Relaxed crystal structures

YFeSi (Pnma), relaxed in r2SCAN:
{"group": "Pnma", "cell": {"a": 6.888, "b": 4.059, "c": 7.73}, "sites": [["Y", "4c", 0.01, 0.25, 0.186], ["Si", "4c", 0.2931, 0.25, 0.8941], ["Fe", "4c", 0.1492, 0.25, 0.5634]]}

YFeSi (Pnma), relaxed in PBEsol:
{"group": "Pnma", "cell": {"a": 6.853, "b": 4.198, "c": 6.693}, "sites": [["Y", "4c", -0.021, 0.25, 0.1874], ["Si", "4c", 0.3094, 0.25, 0.8927], ["Fe", "4c", 0.1486, 0.25, 0.566]]}

YFeAl (Pnma), relaxed in r2SCAN:
{"group": "Pnma", "cell": {"a": 7.238, "b": 4.474, "c": 7.263}, "sites": [["Y", "4c", 0.0043, 0.25, 0.1898], ["Fe", "4c", 0.3204, 0.25, 0.9193], ["Al", "4c", 0.185, 0.25, 0.5949]]}

YFeBe (Pnma), relaxed in r2SCAN:
{"group": "Pnma", "cell": {"a": 6.878, "b": 3.791, "c": 7.904}, "sites": [["Y", "4c", -0.0266, 0.25, 0.186], ["Fe", "4c", 0.3774, 0.25, 0.959], ["Be", "4c", 0.21, 0.25, 0.596]]}

YFeBe (Pnma), no spin, relaxed in r2SCAN:
{"group": "Pnma", "cell": {"a": 6.848, "b": 4.012, "c": 6.768}, "sites": [["Y", "4c", 0.0095, 0.25, 0.1976], ["Fe", "4c", 0.3482, 0.25, 0.9344], ["Be", "4c", 0.1836, 0.25, 0.5893]]}

Y2Fe (Pnma), relaxed in r2SCAN:
{"group": "Pnma", "cell": {"a": 6.664, "b": 4.913, "c": 9.175}, "sites": [["Y", "4c", 0.0319, 0.25, 0.1927], ["Fe", "4c", 0.2219, 0.25, 0.8887], ["Y", "4c", 0.1608, 0.25, 0.5691]]}

YVSi (Pnma), relaxed in r2SCAN:
{"group": "Pnma", "cell": {"a": 7.081, "b": 3.943, "c": 8.438}, "sites": [["Y", "4c", 0.0435, 0.25, 0.1723], ["Si", "4c", 0.2651, 0.25, 0.8729], ["V", "4c", 0.1235, 0.25, 0.5552]]}

YTiGe (Pnma), relaxed in PBEsol:
{"group": "Pnma", "cell": {"a": 7.217, "b": 3.961, "c": 8.527}, "sites": [["Y", "4c", 0.0422, 0.25, 0.1708], ["Ge", "4c", 0.2583, 0.25, 0.8644], ["Ti", "4c", 0.1213, 0.25, 0.5521]]}

YFeC (Pnma), relaxed in r2SCAN:
{"group": "Pnma", "cell": {"a": 5.641, "b": 3.588, "c": 8.801}, "sites": [["Y", "4c", -0.0865, 0.25, 0.1575], ["C", "4c", 0.3018, 0.25, 1.0382], ["Fe", "4c", 0.0963, 0.25, 0.5649]]}

YMnC (Pnma), relaxed in PBEsol:
{"group": "Pnma", "cell": {"a": 5.491, "b": 3.619, "c": 9.01}, "sites": [["Y", "4c", 0.9144, 0.25, 0.1592], ["C", "4c", 0.3192, 0.25, 0.0549], ["Mn", "4c", 0.102, 0.25, 0.5641]]}

YFeC (Imma), relaxed in r2SCAN:
{"group": "Imma", "cell": {"a": 3.759, "b": 5.005, "c": 10.113}, "sites": [["Y", "4e", 0, 0.25, 0.1033], ["Fe", "4e", 0, 0.25, 0.6706], ["C", "4e", 0, 0.25, 0.8589]]}

YCoGe (Pnma), relaxed in PBEsol:
{"group": "Pnma", "cell": {"a": 6.831, "b": 4.186, "c": 7.058}, "sites": [["Y", "4c", -0.012, 0.25, 0.195], ["Ge", "4c", 0.2992, 0.25, 0.8972], ["Co", "4c", 0.1519, 0.25, 0.5667]]}
